Relaxed surfaces of Ir7N2 (P-3m1)

Miller indices refer to the conventional cell with roughly a = 2.8 Å, c = 17.5 Å. A slab's termination, or an adsorbate's site, needn't be the most stable one. Unless it was free, the lattice is the bulk crystal's, which may come from another functional.

A (0001) slab (7 Ir and 2 N atoms), relaxed in r2SCAN+rVV10:
9
Lattice="2.7515 0 0 -1.3758 2.3829 0 0 0 29.4572" pbc="T T F"
Ir 0 1.589 7.163
N 1.376 0.794 8.381
Ir 1.376 0.794 10.322
Ir 0 1.589 12.539
Ir 0 0 14.729
Ir 1.376 0.794 16.918
Ir 0 1.589 19.135
N 0 1.589 21.076
Ir 1.376 0.794 22.294

A (0001) slab with H added as an adsorbate (1 H, 28 Ir and 8 N atoms), relaxed in r2SCAN+rVV10 with the first 24 atoms held:
37
Lattice="5.5031 0 0 -2.7515 4.7658 0 0 0 29.4572" pbc="T T F"
Ir 0 1.589 5.913
Ir 2.752 1.589 5.913
Ir -1.376 3.972 5.913
Ir 1.376 3.972 5.913
N 1.376 0.794 7.131
N 4.127 0.794 7.131
N 0 3.177 7.131
N 2.752 3.177 7.131
Ir 1.376 0.794 9.072
Ir 4.127 0.794 9.072
Ir 0 3.177 9.072
Ir 2.752 3.177 9.072
Ir 0 1.589 11.289
Ir 2.752 1.589 11.289
Ir -1.376 3.972 11.289
Ir 1.376 3.972 11.289
Ir 0 0 13.479
Ir 2.752 0 13.479
Ir -1.376 2.383 13.479
Ir 1.376 2.383 13.479
Ir 1.376 0.794 15.668
Ir 4.127 0.794 15.668
Ir 0 3.177 15.668
Ir 2.752 3.177 15.668
Ir -0.002 1.588 17.886
Ir 2.75 1.585 17.869
Ir -1.375 3.972 17.869
Ir 1.371 3.972 17.869
N 2.747 1.567 19.808
N -1.364 3.978 19.808
N 1.355 3.979 19.808
N -0.004 1.586 19.925
Ir 2.747 3.175 20.891
Ir 1.379 0.788 21.08
Ir 4.116 0.788 21.08
Ir -0.004 3.183 21.08
H -0.003 4.764 22.242

A (0001) slab with H added as an adsorbate (1 H, 28 Ir and 8 N atoms), relaxed in r2SCAN+rVV10 with the first 24 atoms held:
37
Lattice="5.5031 0 0 -2.7515 4.7658 0 0 0 29.4572" pbc="T T F"
Ir 0 1.589 5.913
Ir 2.752 1.589 5.913
Ir -1.376 3.972 5.913
Ir 1.376 3.972 5.913
N 1.376 0.794 7.131
N 4.127 0.794 7.131
N 0 3.177 7.131
N 2.752 3.177 7.131
Ir 1.376 0.794 9.072
Ir 4.127 0.794 9.072
Ir 0 3.177 9.072
Ir 2.752 3.177 9.072
Ir 0 1.589 11.289
Ir 2.752 1.589 11.289
Ir -1.376 3.972 11.289
Ir 1.376 3.972 11.289
Ir 0 0 13.479
Ir 2.752 0 13.479
Ir -1.376 2.383 13.479
Ir 1.376 2.383 13.479
Ir 1.376 0.794 15.668
Ir 4.127 0.794 15.668
Ir 0 3.177 15.668
Ir 2.752 3.177 15.668
Ir 0 1.588 17.875
Ir 2.748 1.588 17.875
Ir -1.377 3.974 17.875
Ir 1.374 3.972 17.876
N 0.011 1.582 19.836
N 2.734 1.581 19.836
N -1.379 3.989 19.835
N 1.372 3.973 19.808
Ir 4.123 0.804 21.022
Ir -0.01 3.175 21.02
Ir 2.754 3.175 21.02
Ir 1.372 0.796 21.113
H 1.373 0.794 22.724

A (0001) slab (28 Ir and 8 N atoms), relaxed in HSE06+D4 with the first 24 atoms held:
36
Lattice="5.5031 0 0 -2.7515 4.7658 0 0 0 29.4572" pbc="T T F"
Ir 0 1.589 5.913
Ir 2.752 1.589 5.913
Ir -1.376 3.972 5.913
Ir 1.376 3.972 5.913
N 1.376 0.794 7.131
N 4.127 0.794 7.131
N 0 3.177 7.131
N 2.752 3.177 7.131
Ir 1.376 0.794 9.072
Ir 4.127 0.794 9.072
Ir 0 3.177 9.072
Ir 2.752 3.177 9.072
Ir 0 1.589 11.289
Ir 2.752 1.589 11.289
Ir -1.376 3.972 11.289
Ir 1.376 3.972 11.289
Ir 0 0 13.479
Ir 2.752 0 13.479
Ir -1.376 2.383 13.479
Ir 1.376 2.383 13.479
Ir 1.376 0.794 15.668
Ir 4.127 0.794 15.668
Ir 0 3.177 15.668
Ir 2.752 3.177 15.668
Ir 0 1.589 17.851
Ir 2.752 1.589 17.851
Ir -1.376 3.972 17.851
Ir 1.376 3.972 17.851
N 0 1.589 19.778
N 2.752 1.589 19.778
N -1.376 3.972 19.778
N 1.376 3.972 19.778
Ir 1.376 0.794 20.95
Ir 4.127 0.794 20.95
Ir 0 3.177 20.95
Ir 2.752 3.177 20.95

A (0001) slab with H added as an adsorbate (1 H, 28 Ir and 8 N atoms), relaxed in HSE06+D4 with the first 24 atoms held:
37
Lattice="5.5031 0 0 -2.7515 4.7658 0 0 0 29.4572" pbc="T T F"
Ir 0 1.589 5.913
Ir 2.752 1.589 5.913
Ir -1.376 3.972 5.913
Ir 1.376 3.972 5.913
N 1.376 0.794 7.131
N 4.127 0.794 7.131
N 0 3.177 7.131
N 2.752 3.177 7.131
Ir 1.376 0.794 9.072
Ir 4.127 0.794 9.072
Ir 0 3.177 9.072
Ir 2.752 3.177 9.072
Ir 0 1.589 11.289
Ir 2.752 1.589 11.289
Ir -1.376 3.972 11.289
Ir 1.376 3.972 11.289
Ir 0 0 13.479
Ir 2.752 0 13.479
Ir -1.376 2.383 13.479
Ir 1.376 2.383 13.479
Ir 1.376 0.794 15.668
Ir 4.127 0.794 15.668
Ir 0 3.177 15.668
Ir 2.752 3.177 15.668
Ir 2.752 1.575 17.831
Ir -1.364 3.978 17.831
Ir 1.364 3.978 17.831
Ir 0 1.589 17.874
N 2.752 1.554 19.765
N -1.346 3.989 19.765
N 1.346 3.989 19.765
N 0 1.588 19.901
Ir 2.751 3.177 20.744
Ir 1.389 0.787 21.018
Ir 4.114 0.787 21.018
Ir 0 3.192 21.018
H 2.751 0 22.17
